Relaxed structures: Pnma La2TiO5(001) on P-3m1 CaCd2As2(0001)

2 cells of La2TiO5(001) on 5 of CaCd2As2(0001), with [010] along [1-100]; the film is strained by +0.0% and −2.8% in the plane and +1.9% along its normal. The learned potential PET-MAD placed the film on the substrate, for up to three pairs of terminations. DFT then relaxed up to 6 Å on each side of the interface, with the rest of the substrate held and the rest of the film rigid, and the same atoms of each slab alone.

The strained slab of Pnma La2TiO5(001) alone (32 La, 80 O and 16 Ti atoms), relaxed in r2SCAN+rVV10:
128
Lattice="0 7.617 0 -10.9942 -3.8085 0 0 0 38.4" pbc="T T F"
La -0.028 0.639 6.834
La -0.028 4.448 6.834
O -9.914 -1.265 7.111
O -9.911 2.543 7.099
O -1.685 2.543 7.341
O -1.683 6.352 7.341
O -0.83 0.639 9.094
Ti -1.55 2.543 9.121
O -0.83 4.448 9.094
Ti -1.55 6.352 9.122
O -3.191 2.543 9.856
O -3.192 6.352 9.855
O -6.083 -1.265 10.33
La -4.758 0.64 10.253
O -6.083 2.544 10.33
La -4.758 4.448 10.253
O -0.571 2.543 10.864
O -0.571 6.352 10.864
La -10.245 -3.169 11.064
La -10.245 0.639 11.064
O -8.805 -1.265 11.609
O -8.805 2.543 11.609
Ti -7.056 -1.265 11.954
O -6.522 0.64 12.024
Ti -7.056 2.544 11.953
O -6.522 4.448 12.024
O -3.597 0.638 12.262
O -3.597 4.447 12.262
La -2.178 2.544 12.687
La -2.178 6.352 12.688
O -0.596 0.64 13.03
O -0.596 4.449 13.03
O -6.714 -1.264 13.83
O -6.714 2.545 13.83
La -5.16 0.64 14.139
La -5.16 4.448 14.139
O -3.751 -1.275 14.633
O -3.751 2.533 14.633
Ti -0.279 0.65 14.905
O -0.818 2.547 14.867
Ti -0.279 4.458 14.905
O -0.818 6.355 14.867
O -9.569 -3.218 15.387
O -9.569 0.59 15.387
La -8.091 -1.276 15.934
La -8.091 2.533 15.934
O -6.688 0.643 16.079
O -6.688 4.452 16.079
O -1.19 0.642 16.586
O -1.19 4.45 16.586
La -2.594 2.532 16.729
La -2.594 6.34 16.729
O -4.07 0.589 17.279
O -4.07 4.397 17.279
O -6.312 -1.261 17.8
Ti -5.774 0.651 17.76
O -6.312 2.547 17.8
Ti -5.774 4.46 17.76
O -9.243 -1.269 18.032
O -9.243 2.539 18.032
La -10.655 -3.169 18.523
La -10.655 0.64 18.523
O -1.216 2.545 18.833
O -1.216 6.354 18.833
O -6.099 0.647 19.625
O -6.099 4.455 19.625
La -7.652 -1.258 19.931
La -7.652 2.551 19.931
O -9.062 0.653 20.425
O -9.062 4.461 20.425
O -0.999 0.645 20.657
Ti -1.541 2.551 20.695
O -0.999 4.453 20.657
Ti -1.541 6.36 20.695
O -3.247 2.6 21.169
O -3.247 6.408 21.169
La -4.723 0.659 21.729
La -4.723 4.467 21.729
O -6.129 -1.258 21.873
O -6.129 2.551 21.873
O -0.633 2.549 22.381
O -0.633 6.358 22.381
La -10.221 -3.15 22.523
La -10.221 0.659 22.523
O -8.746 -1.206 23.082
O -8.746 2.603 23.082
Ti -7.04 -1.261 23.555
O -6.501 0.644 23.594
Ti -7.04 2.548 23.555
O -6.501 4.453 23.594
O -3.569 0.647 23.83
O -3.569 4.455 23.83
La -2.156 2.551 24.322
La -2.156 6.36 24.322
O -0.604 0.646 24.63
O -0.604 4.455 24.63
O -6.731 -1.259 25.428
O -6.731 2.55 25.428
La -5.142 0.646 25.775
La -5.142 4.454 25.775
O -3.714 -1.257 26.197
O -3.714 2.551 26.197
O -0.826 2.55 26.429
O -0.826 6.359 26.429
Ti -0.275 0.649 26.503
Ti -0.275 4.457 26.503
O -9.525 -3.161 26.803
O -9.525 0.648 26.803
La -8.088 -1.258 27.408
La -8.088 2.55 27.408
O -6.78 0.648 27.566
O -6.78 4.457 27.566
O -1.247 0.647 28.124
O -1.247 4.455 28.124
La -2.573 2.55 28.215
La -2.573 6.358 28.215
O -4.15 0.648 28.498
O -4.15 4.457 28.498
O -6.467 -1.258 29.336
Ti -5.757 0.648 29.294
O -6.467 2.55 29.336
Ti -5.757 4.456 29.294
O -5.544 0.646 31.061
O -5.544 4.455 31.061
O -8.316 0.651 31.263
O -8.316 4.459 31.263
La -7.221 -1.257 31.6
La -7.221 2.552 31.6
